Relaxed structures from a DFT study of the gas-phase oxygen transfer RuO4 + CO → RuO3 + CO2

They can include metastable forms and fragments. Learned potentials proposed many of the starting structures.

A free molecule (3 O and 1 Ru atoms, singlet), relaxed in ωB97X-D3(BJ):
4
pbc="F F F"
Ru 0 0 0
O -0.597 0.633 1.409
O 0.673 0.998 -1.136
O -0.077 -1.631 -0.273
